Relaxed structures from a DFT study of antisite disorder in Al4Ca (I4/mmm); long-range order parameter 0.75, where 1 is ordered and 0 random

They can include metastable forms, forms that only their symmetry keeps from distorting, and reference structures, such as a clean host or a free molecule. Many lattices were held, and may come from another functional. Learned potentials proposed many of the starting structures, and made any amorphous part.

A periodic cell (160 Al and 40 Ca atoms), relaxed in PBEsol with the lattice free:
200
Lattice="-0.091 8.7494 -10.8782 -0.007 -13.1272 -10.8821 -17.5121 0.0668 -0.0901" pbc="T T T"
Ca -4.157 -4.119 -21.408
Al -1.115 -4.436 -21.205
Ca -15.804 -3.405 -19.936
Al -1.755 -2.233 -19.89
Ca -17.197 -6.347 -19.236
Al -13.035 -2.277 -19.158
Al -6.597 -4.511 -19.087
Al -8.764 -2.281 -19.141
Al -4.442 -2.148 -19.072
Al -4.556 -6.461 -19.018
Al -11.097 -4.431 -19.002
Al -2.239 -4.644 -18.745
Al -17.487 -1.291 -18.146
Al -4.434 0.153 -17.77
Al -13.517 -4.366 -17.664
Al -8.798 -4.44 -17.613
Al -8.825 -0.1 -17.594
Al -12.904 -0.273 -17.496
Al -4.497 -4.318 -17.444
Al -0.08 -4.032 -17.291
Al -14.921 1.207 -16.598
Ca -11.024 -6.524 -16.371
Ca -6.758 2.136 -16.404
Ca -10.893 -2.326 -16.299
Ca -6.613 -2.202 -16.342
Ca -10.975 2.095 -16.341
Ca -6.552 -6.564 -16.211
Ca -2.442 -2.043 -16.243
Ca -15.276 -2.153 -16.071
Ca -2.121 -6.457 -16.026
Ca -15.479 -6.364 -15.878
Al -17.562 0.368 -15.696
Al -13.225 -8.671 -15.184
Al -4.53 0.093 -15.224
Al -8.758 -4.386 -15.074
Al -8.783 -0.107 -15.07
Al -8.752 -8.7 -15.022
Al -13.194 -4.307 -15.04
Al -12.945 -0.111 -14.989
Al -4.15 -8.755 -14.943
Al -4.265 -4.233 -14.878
Al -0.242 -4.125 -14.666
Al -17.542 -8.531 -14.554
Al -11.043 -8.761 -13.688
Al -4.529 -6.507 -13.677
Al -2.3 0.066 -13.744
Al -11.104 4.227 -13.704
Al -1.999 4.338 -13.696
Al -6.46 -9.044 -13.593
Al -13.201 -6.556 -13.599
Al -8.905 -6.514 -13.572
Al -10.979 -4.408 -13.574
Al -6.605 -4.338 -13.568
Al -4.585 -1.965 -13.588
Al -0.072 -1.672 -13.608
Al -6.617 0.031 -13.603
Al -8.716 2.089 -13.629
Al -4.595 2.153 -13.623
Al -8.88 -2.246 -13.503
Ca -15.381 0.41 -13.453
Al -12.883 2.099 -13.544
Al -6.727 4.209 -13.527
Al -15.157 -9.014 -13.444
Al -15.361 -4.243 -13.384
Al -10.838 -0.101 -13.435
Al -0.355 2.059 -13.447
Al -13.303 -2.18 -13.336
Al -3.923 -10.623 -13.141
Al -0.154 -6.303 -13.108
Al -2.399 -4.903 -12.967
Al -15.164 5.85 -13.029
Al -2.288 -8.068 -12.937
Al -15.312 3.217 -12.742
Al -6.232 -11.67 -12.474
Al -10.766 -11.057 -12.369
Al -6.678 -6.705 -12.184
Al -2.355 -2.143 -12.186
Al -10.746 6.412 -12.239
Al -2.041 6.721 -12.228
Al -15.379 -6.693 -12.065
Al -11.078 -6.634 -12.105
Al -2.49 2.158 -12.057
Al -15.082 -11.331 -11.999
Al -6.719 -2.11 -12.029
Al -10.761 2.12 -12.018
Al -6.671 2.098 -11.977
Al -11.045 -2.294 -11.929
Al -1.717 -11.065 -11.801
Al -0.118 -3.636 -11.71
Al -16.606 7.832 -11.681
Al -15.382 -1.919 -11.585
Al -3.966 -6.619 -11.091
Al -5.486 -9.067 -11.043
Ca -8.784 -8.82 -10.964
Ca -12.829 4.226 -10.954
Ca -8.736 8.672 -10.989
Ca -13.079 -8.964 -10.883
Al -5.846 -4.411 -10.877
Ca -0.211 4.253 -10.938
Ca -17.112 -9.09 -10.827
Al -12.224 -4.482 -10.804
Ca -8.917 -4.492 -10.809
Ca -12.866 0.028 -10.759
Ca -4.516 -0.046 -10.76
Ca -0.392 -0.005 -10.824
Ca -4.496 4.168 -10.76
Ca -8.743 4.316 -10.78
Ca -8.831 -0.084 -10.737
Al -14.86 -4.423 -10.633
Al -3.356 -4.039 -10.588
Al -2.917 -9.017 -10.448
Al -15.064 6.187 -10.357
Al -15.457 2.092 -10.249
Al -6.498 6.599 -10.042
Ca -0.904 -5.94 -9.863
Al -6.545 -11.16 -9.838
Al -10.838 -11.143 -9.831
Al -2.405 6.4 -9.658
Al -10.943 6.577 -9.706
Al -10.961 -6.757 -9.602
Al -6.468 -6.758 -9.629
Al -15.345 -6.924 -9.49
Al -1.814 -2.268 -9.456
Al -6.616 -2.123 -9.469
Al -10.967 2.203 -9.471
Al -6.731 2.173 -9.461
Al -2.33 2.202 -9.515
Al -16.644 -2.771 -9.359
Al -11.139 -2.3 -9.35
Al -15.44 -0.339 -8.874
Al -13.728 -2.635 -8.582
Al -15.451 4.212 -8.49
Al -13.475 2.257 -8.366
Al -13.329 6.679 -8.41
Al -10.822 -9.028 -8.284
Al -6.595 -9.012 -8.256
Al -4.143 -6.386 -8.347
Al -8.652 6.593 -8.331
Al -8.732 -6.685 -8.217
Al -6.737 -4.492 -8.212
Al -6.51 4.559 -8.189
Al -15.041 -9.161 -8.098
Al -13.129 -6.818 -8.078
Al -11.335 -4.659 -8.076
Al -4.372 -2.123 -8.084
Al -2.502 -0.022 -8.102
Al -4.499 2.237 -8.078
Al -10.944 4.494 -8.142
Al -1.899 -8.426 -7.998
Al -2.663 -4.258 -7.954
Al -8.809 -1.979 -7.99
Al -10.816 0.021 -8.049
Al -1.959 4.38 -7.966
Al -15.636 -4.838 -7.945
Al -6.843 0.063 -7.874
Al -8.836 2.187 -7.943
Ca -17.465 1.856 -7.813
Al -0.189 -1.146 -7.381
Al -17.093 -7.176 -7.344
Al -13.337 -0.121 -7.196
Al -0.339 -3.812 -6.999
Al -13.309 4.519 -6.879
Al -8.983 -4.42 -6.808
Al -8.715 4.523 -6.69
Al -4.258 4.497 -6.638
Al -13.547 -4.71 -6.452
Al -4.785 -4.297 -6.509
Al -4.6 0.037 -6.51
Al -17.31 4.546 -6.391
Al -8.903 0.184 -6.123
Ca -11.347 -2.403 -5.96
Ca -15.292 -2.052 -5.708
Ca -11.151 2.467 -5.701
Ca -2.42 -6.368 -5.503
Al -3.362 2.129 -5.491
Ca -6.611 2.451 -5.54
Al -8.118 -2.179 -5.309
Ca -2.413 -2.098 -5.263
Ca -15.164 2.266 -5.326
Al -5.548 -2.04 -5.144
Al -0.905 2.493 -4.929
Ca -16.468 -5.116 -4.751
Al -17.535 0.069 -4.812
Al -13.096 0.017 -4.595
Al -8.836 -4.458 -4.236
Al -13.509 -4.384 -3.867
Al -4.353 -4.211 -3.947
Al -4.64 0.377 -3.912
Al -7.231 -0.143 -3.637
Ca -10.29 -0.209 -3.453
Al -17.438 -2.17 -3.174
Al -15.301 -0.109 -3.086
Al -12.719 -2.044 -2.988
Al -2.126 0.207 -2.886
Al -13.01 2.1 -2.886
Al -8.478 2.169 -2.796
Al -17.225 2.022 -2.672
Al -8.243 -2.4 -2.486
Ca -5.094 -1.878 -2.01
Ca -12.846 -0.216 -0.309

A periodic cell (160 Al and 40 Ca atoms), relaxed in PBEsol with the lattice free:
200
Lattice="-13.1172 8.6808 0.1406 8.4534 8.4243 11.4714 8.5944 8.2774 -11.467" pbc="T T T"
Al 6.484 10.247 -10.086
Al -2.336 14.901 -10.127
Al 6.418 7.99 -8.573
Al 8.705 10.279 -8.617
Al 4.253 10.412 -8.641
Al 2.089 12.537 -8.626
Al 6.489 12.482 -8.595
Al -0.08 14.839 -8.612
Al -2.337 12.709 -8.54
Al -2.405 16.933 -8.359
Al -4.272 14.876 -8.264
Al 8.783 12.401 -7.061
Al -0.079 12.641 -7.088
Al 4.261 12.565 -7.084
Al 4.24 8.402 -6.967
Al -4.631 12.663 -6.978
Al -0.164 17.046 -6.993
Al 8.539 8.28 -6.858
Ca 1.981 10.371 -5.855
Ca 6.398 10.411 -5.876
Ca 2.104 14.7 -5.877
Ca -2.308 10.562 -5.843
Ca -2.213 14.721 -5.79
Ca 6.281 14.725 -5.794
Ca 2.031 6.309 -5.729
Ca -6.772 14.807 -5.567
Ca 1.938 19.025 -5.406
Ca -2.556 18.85 -4.943
Al 8.462 12.734 -4.568
Al -0.508 8.037 -4.524
Al 4.12 12.322 -4.542
Al -0.161 12.602 -4.519
Al 0.002 16.716 -4.497
Al 4.184 16.971 -4.486
Al 4.158 8.325 -4.42
Al -8.837 12.538 -4.389
Al -4.433 12.723 -4.413
Al -4.583 16.875 -4.105
Al -0.384 21.068 -4.103
Al 0.029 10.336 -3.253
Al 1.903 8.356 -3.051
Al -4.571 10.473 -3.119
Al 8.148 10.607 -3.137
Al -2.133 16.392 -3.112
Al 0.116 6.024 -2.969
Al 4.365 6.05 -2.988
Al -6.516 8.522 -3.043
Al 6.276 12.533 -2.981
Al 8.631 14.823 -2.96
Al 6.426 16.824 -2.955
Al 2.145 4.018 -2.884
Al -2.373 8.972 -2.851
Al 10.744 16.771 -2.856
Al 4.182 19.027 -2.85
Al 6.28 8.275 -2.838
Al -8.621 10.412 -2.839
Al 1.955 12.479 -2.829
Al 10.44 12.524 -2.816
Al -6.635 12.744 -2.813
Al -0.057 14.618 -2.806
Ca 4.103 14.63 -2.807
Al 12.853 14.627 -2.755
Al 2.007 16.779 -2.793
Al 1.96 21.165 -2.798
Al 4.07 10.391 -2.729
Al -0.194 18.711 -2.744
Al 8.393 19.005 -2.718
Al -4.071 6.468 -2.597
Al -4.543 14.683 -2.597
Ca -2.206 12.307 -2.227
Al 2.241 6.291 -1.454
Al 6.576 14.645 -1.355
Al 6.376 10.431 -1.265
Al -6.438 10.6 -1.268
Al 1.992 18.964 -1.316
Al -6.363 6.575 -1.245
Al -1.543 7.021 -1.17
Al 1.768 10.337 -1.189
Al 10.655 14.641 -1.246
Ca -2.848 18.472 -1.207
Al 6.273 18.895 -1.243
Al 10.571 18.879 -1.226
Al -10.721 10.549 -1.138
Al -6.775 14.845 -1.093
Al 1.89 14.639 -0.986
Al 1.858 23.079 -0.976
Al -2.573 15.173 -0.922
Al -0.987 9.879 -0.826
Ca -0.481 20.902 -0.301
Ca -0.002 4.222 -0.211
Ca 4.216 21.026 -0.202
Ca 4.208 8.397 -0.066
Al -0.469 13.77 -0.131
Ca -8.57 8.508 0.028
Ca -4.032 8.684 -0.046
Ca 4.088 16.849 0.044
Al 0.213 1.06 0.107
Ca -4.315 4.248 0.082
Ca 4.044 12.456 0.077
Ca 8.502 12.528 0.106
Ca -8.748 12.695 0.08
Ca 12.84 16.593 0.132
Ca 8.466 16.787 0.065
Ca 8.36 21.123 0.095
Ca -0.09 16.989 0.176
Ca -4.626 13.022 0.326
Ca 8.209 8.138 0.427
Al 3.346 24.12 0.841
Al 1.814 6.706 1.01
Al -0.25 8.392 1.147
Al 6.245 14.703 1.136
Al 2.039 19.075 1.21
Al -6.439 6.407 1.308
Al -2.259 6.373 1.275
Al 6.348 10.392 1.296
Al -6.1 10.532 1.279
Al 10.571 14.548 1.346
Al 10.57 18.795 1.307
Al 6.233 18.99 1.32
Al 6.081 6.217 1.402
Al 1.949 10.407 1.424
Al -10.715 10.772 1.49
Al -2.482 15.121 1.644
Al 1.393 14.516 1.653
Ca -0.944 11.439 1.769
Al -2.423 18.983 1.768
Al 1.81 4.498 2.335
Ca 1.729 21.825 2.288
Al -8.316 10.453 2.524
Al 6.25 12.599 2.64
Al 4.029 14.69 2.63
Al 2.05 16.909 2.746
Al 3.875 6.214 2.808
Al -3.919 10.932 2.776
Al 6.238 16.786 2.766
Al -0.16 6.242 2.864
Al -4.335 6.546 2.942
Al -6.552 8.462 2.9
Al -2.335 8.607 2.901
Al 4.24 10.506 2.863
Al -6.771 12.63 2.921
Al 8.336 14.591 2.854
Al 10.5 16.71 2.946
Al 0.017 18.924 2.903
Al 8.395 18.881 2.855
Al 4.055 18.998 2.877
Al 8.378 10.613 3.008
Al 2.167 8.343 3.052
Al 6.632 8.373 3.066
Al 2.409 12.535 3.114
Al 10.32 12.582 3.133
Al 12.504 14.682 3.091
Al -4.851 14.832 3.051
Al -3.352 17.015 3.448
Al -2.499 13.294 3.543
Ca -0.581 15.83 3.868
Al 0.957 10.521 4.078
Al -0.213 8.317 4.422
Al -4.479 8.851 4.433
Ca -9.471 12.208 4.438
Al 0.01 12.909 4.376
Al 4.149 16.695 4.354
Al 8.269 16.7 4.425
Al 4.449 8.328 4.471
Al -0.385 21.013 4.507
Al -4.768 12.705 4.65
Al 4.67 12.948 4.708
Al 7.858 12.628 4.755
Al -1.573 18.316 5.136
Al 3.259 10.635 5.415
Al -3.462 15.127 5.585
Ca -2.18 10.761 5.696
Ca 1.849 18.822 5.663
Al 10.285 11.686 5.786
Ca 2.132 6.431 5.862
Ca 8.232 9.201 5.95
Ca -6.88 14.743 5.939
Ca 2.085 14.703 5.869
Al 5.779 10.965 6.547
Al 0.978 11.632 6.544
Al -1.15 14.014 6.473
Al 6.229 14.276 6.553
Al 0.073 8.767 6.943
Al 4.242 16.636 6.914
Al -0.267 16.677 6.852
Al 4.374 8.489 7.033
Al 3.861 12.689 7.245
Al -4.396 13.002 7.19
Al 8.14 12.123 7.313
Al -2.452 17.06 8.337
Al -4.666 15.319 8.506
Al 6.386 8.324 8.726
Al -2.163 12.824 8.714
Al 4.15 10.507 8.786
Al 1.686 12.826 8.803
Al 8.59 10.048 8.865
Al 6.127 12.849 8.939
Al -0.234 14.887 8.881
Al -2.582 15.14 10.214
Al 6.338 10.518 10.271

A periodic cell (160 Al and 40 Ca atoms), relaxed in PBEsol with the lattice free:
200
Lattice="8.7314 4.131 -11.2743 -11.0569 10.7458 -5.5843 4.152 12.6458 11.2067" pbc="T T T"
Al -2.36 12.936 -14.188
Al 0.183 14.875 -13.731
Al -2.329 15.248 -12.643
Al 1.985 10.798 -12.483
Al -0.306 19.899 -11.553
Ca -4.47 12.903 -11.375
Ca -0.152 12.914 -11.198
Ca 4.256 8.54 -11.106
Ca 4.071 12.84 -10.976
Ca -0.164 16.915 -11.029
Al -2.309 10.747 -10.071
Al 1.974 10.698 -9.952
Al -2.405 15 -10.002
Al 1.878 19.403 -10.004
Al 7.144 6.521 -9.802
Al 2.036 14.991 -9.849
Al 6.259 10.745 -9.671
Al 4.548 6.275 -8.694
Al -6.789 12.671 -8.589
Al 0.147 23.307 -8.565
Al 6.506 4.193 -8.541
Al 2.029 8.485 -8.516
Al -2.129 8.591 -8.464
Al -4.428 10.446 -8.456
Al -0.197 10.66 -8.475
Al -2.503 17.252 -8.486
Al -2.498 12.808 -8.426
Al 1.847 12.797 -8.368
Al -4.534 14.832 -8.409
Al -0.248 14.955 -8.387
Al 1.775 17.267 -8.361
Al 6.205 8.465 -8.264
Al 4.03 10.455 -8.319
Al 2.146 21.337 -8.215
Al 4.12 14.495 -8.061
Ca -0.405 19.961 -8.108
Al 6.247 12.729 -7.975
Ca 8.558 10.37 -7.749
Al 8.512 7.353 -7.304
Al 4.376 4.314 -6.921
Al -4.247 8.241 -6.912
Al 0.008 8.542 -6.868
Al -4.752 12.594 -6.907
Al -0.341 12.77 -6.878
Al 4.045 16.926 -6.941
Al -4.655 17.041 -6.901
Al -0.405 17.132 -6.868
Al 4.013 8.246 -6.832
Al 3.778 12.373 -6.608
Al 8.329 12.961 -6.303
Al 1.505 10.811 -5.908
Ca -7.993 11.649 -5.916
Ca -1.88 6.362 -5.696
Ca -2.351 10.56 -5.707
Ca -6.778 15.029 -5.728
Ca 1.83 23.423 -5.679
Ca -2.501 14.79 -5.629
Ca 1.819 14.879 -5.596
Ca 2.03 19.045 -5.574
Ca 6.334 19.001 -5.5
Ca -2.653 19.072 -5.451
Ca 1.995 6.182 -5.391
Ca 6.286 6.354 -5.425
Al -6.033 9.537 -5.433
Ca 6.014 10.605 -5.397
Ca 6.05 14.83 -5.396
Al 9.706 11.271 -4.906
Al -0.271 21.088 -4.833
Al 8.464 8.583 -4.717
Al 4.088 21.289 -4.579
Al 4.34 4.175 -4.353
Al -4.032 8.089 -4.372
Al -5.19 12.142 -4.426
Al 3.996 8.462 -4.27
Al 0.122 8.659 -4.336
Al -8.695 8.834 -4.309
Al -0.296 12.672 -4.319
Al -4.63 16.909 -4.274
Al 4.045 16.936 -4.341
Al -0.32 16.982 -4.32
Al 3.936 12.747 -4.135
Al 8.543 16.213 -3.748
Al -10.047 12.605 -3.581
Al 8.539 13.433 -3.595
Al -7.398 13.061 -3.249
Al -4.654 14.458 -3.13
Al 1.845 21.252 -3.05
Al -0.276 23.271 -3.098
Al -4.156 10.227 -2.986
Al -7.047 17.167 -2.989
Al -2.345 21.168 -2.99
Al 6.356 8.441 -2.923
Al 8.08 10.696 -2.862
Al -2.556 12.709 -2.896
Al 4.08 19.179 -2.909
Al 6.15 21.271 -2.857
Al 4.062 23.379 -2.935
Al 2.214 3.842 -2.834
Al -0.355 6.37 -2.759
Al -2.013 8.631 -2.771
Al 1.887 16.933 -2.825
Al 6.179 17.032 -2.838
Al -0.31 19.199 -2.828
Al 4.103 6.283 -2.717
Al -6.462 8.835 -2.706
Al 4.013 10.541 -2.669
Al 1.803 12.628 -2.678
Al 6.133 12.615 -2.701
Al -0.215 14.83 -2.725
Al -2.364 17.18 -2.684
Al 1.975 8.322 -2.55
Al -0.247 10.677 -2.577
Al 4.328 14.892 -2.59
Al -4.546 6.367 -2.532
Al -4.615 19.044 -2.546
Al 0.854 1.556 -2.401
Al 8.659 18.701 -2.348
Al -2.433 4.664 -2.249
Al 10.13 14.824 -1.721
Al 7.17 14.887 -1.671
Al -4.843 16.559 -1.58
Al 1.869 23.433 -1.457
Al -6.837 14.847 -1.421
Al 1.929 19.14 -1.387
Al -2.349 23.329 -1.448
Al 1.79 5.975 -1.28
Al 6.251 19.144 -1.344
Ca -5.581 11.951 -1.205
Al 2.022 14.812 -1.227
Al -2.429 14.921 -1.244
Al -1.653 2.477 -1.141
Al 6.179 10.431 -1.131
Al 1.934 10.514 -1.064
Al -2.462 10.773 -1.038
Al -2.357 19.325 -0.998
Al -2.492 6.843 -0.937
Al 1.018 3.279 -0.335
Ca -0.089 21.298 -0.26
Ca -4.678 21.383 -0.299
Ca 8.54 12.423 -0.121
Ca 12.669 16.625 -0.051
Ca -7.068 18.275 -0.088
Ca 4.075 21.232 -0.08
Ca 4.139 8.312 -0.005
Ca -0.103 17.004 0.037
Ca 4.178 16.958 -0.046
Al 9.409 17.366 0.037
Ca 4.208 12.69 0.073
Ca -0.121 12.753 0.136
Al -0.609 5.25 0.219
Ca -0.246 8.616 0.211
Al -4.612 14.547 0.17
Al 10.538 14.748 0.946
Al 6.72 14.933 0.871
Ca -3.828 17.46 0.97
Al -2.303 23.17 1.081
Al 1.763 6.47 1.235
Al 6.402 18.982 1.175
Al 2.028 19.137 1.175
Al 2.071 14.802 1.347
Al -2.152 14.904 1.408
Al 2.126 10.489 1.481
Al 6.242 10.458 1.458
Al -4.418 12.379 1.532
Al -2.36 10.654 1.57
Al -5.521 19.533 2.438
Ca -2.482 20.34 2.398
Al -4.502 22.992 2.446
Al 4.541 14.818 2.456
Al 1.948 4.278 2.627
Al 6.538 12.824 2.599
Al 8.612 14.805 2.726
Al 6.443 16.855 2.689
Al 4.218 19.036 2.734
Al 2.168 16.999 2.753
Al 1.783 12.636 2.931
Al -4.445 15.033 2.949
Al 0.083 18.713 2.922
Al -0.125 10.558 2.991
Al -0.042 14.688 3.014
Al 1.898 8.421 3.141
Al 4.161 9.874 3.142
Al -2.232 12.851 3.116
Al -1.864 16.9 3.163
Al 4.24 12.506 3.982
Al -4.275 17.583 4.128
Al 4.329 16.805 4.304
Al -4.681 21.22 4.347
Al 2.573 14.725 4.44
Al 0.285 16.669 4.697
Al -0.234 12.598 4.8
Ca 6.541 14.65 5.417
Ca 2.061 10.679 5.716
Ca -2.156 18.949 5.858
Al 0.869 14.379 6.408
Al 4.262 12.828 6.617
Ca 3.451 15.989 7.076
Al -0.142 16.753 7.225
Al 3.953 10.834 8.444
Al 2.266 13.026 8.413
